Relaxed point defects in CaAl4O7 (C2/c)

Each is one defect in a periodic cell, named by the atoms that it adds and removes. Nearby atoms may have rearranged, and its site needn't be the most stable one. Unless it was free, the lattice is the bulk crystal's, which may come from another functional.

One Al vacancy (Al31Ca8O56, net moment 1 μB), relaxed in r2SCAN:
95
Lattice="-1.5632 8.8755 5.22 0 -17.7511 0 11.2915 0 5.257" pbc="T T T"
O 1.279 -11.188 0.699
O 1.394 -2.298 0.699
Ca 0.036 -7.043 1.158
Ca -0.302 1.759 1.168
Al 1.145 -3.924 1.259
Al 1.011 -12.72 1.515
Al 1.765 -9.738 1.53
Al 1.77 -0.788 1.489
O 3.447 -9.47 2.136
O 3.425 -0.548 2.143
O 4.041 -12.865 2.394
O 4.113 -4.003 2.377
O 0.736 -0.371 2.839
O 0.792 -9.166 2.857
O 1.329 -3.744 3.089
O 1.337 -12.349 3.163
O 0.537 -6.474 3.397
O 0.565 2.314 3.379
O 6.831 -11.075 3.463
O 6.764 -2.151 3.463
Al 3.045 -3.62 3.7
Al 2.964 -12.457 3.758
Ca -0.887 -10.366 3.844
Al 3.785 -9.394 3.935
Al 6.881 -9.411 3.911
O 5.338 -8.582 3.94
Ca -1.031 -1.661 3.865
Al 3.808 -0.522 3.925
Al 6.87 -0.475 3.864
O 5.325 0.358 3.932
Ca 5.035 -14.969 4.045
Ca 5.072 -6.115 4.009
Al 0.283 -4.877 4.001
O -0.554 2.753 3.985
Al 1.005 -7.975 4.127
Al 1.018 0.717 4.164
Al 7.12 -12.562 4.302
Al 7.016 -3.633 4.322
O 3.549 -10.988 4.526
O 3.457 -2.119 4.481
O 9.784 -6.689 4.613
O 2.666 -8.246 4.754
O 2.668 0.598 4.754
O 8.79 -12.836 4.901
O 10.033 -9.414 4.857
O 3.193 -4.863 4.933
O 10.088 -0.377 4.925
O 8.632 -3.891 4.996
O 3.263 4.052 4.987
O -0.034 -8.436 5.463
O -0.022 0.337 5.47
O 7.357 -9.306 5.65
O 7.344 -0.386 5.606
O 5.924 -3.947 5.655
O 6.176 -12.795 5.76
O 0.537 -4.963 5.778
O 10.787 -4.515 5.972
O 6.065 -6.662 6.063
O 6.169 2.241 6.12
O 0.539 3.574 6.111
Al 9.027 -9.602 6.281
Al 8.987 -0.652 6.26
Al 2.24 -5.19 6.362
Al 2.259 3.616 6.362
O 10.773 -13.554 6.496
Al 3.003 -8.3 6.545
Al 6.108 -8.334 6.486
O 4.563 -0.288 6.498
Al 6.108 0.55 6.492
Al 9.23 -12.757 6.638
O 4.547 -9.126 6.567
Ca 4.218 -2.688 6.642
Al 3.025 0.535 6.55
Ca 4.303 6.13 6.6
Al 9.246 -3.82 6.732
Al 6.291 -5.154 6.892
Al 6.431 3.724 6.995
O 2.66 -6.702 7.113
O 9.267 -2.139 7.1
O 2.837 2.142 7.11
O 9.311 -11.108 7.158
O 9.334 -8.395 7.522
O 7.946 -4.809 7.482
O 9.235 0.586 7.513
O 8.117 4.091 7.737
O 6.576 -8.437 8.226
O 6.53 0.397 8.231
O 5.273 -4.931 8.308
O 5.329 3.97 8.325
Al 8.223 -8.099 8.839
O 10.002 -4.174 8.822
Al 8.149 0.727 8.894
Al 8.435 -4.919 9.212
Al 8.256 3.869 9.551
O 8.451 -6.581 9.652
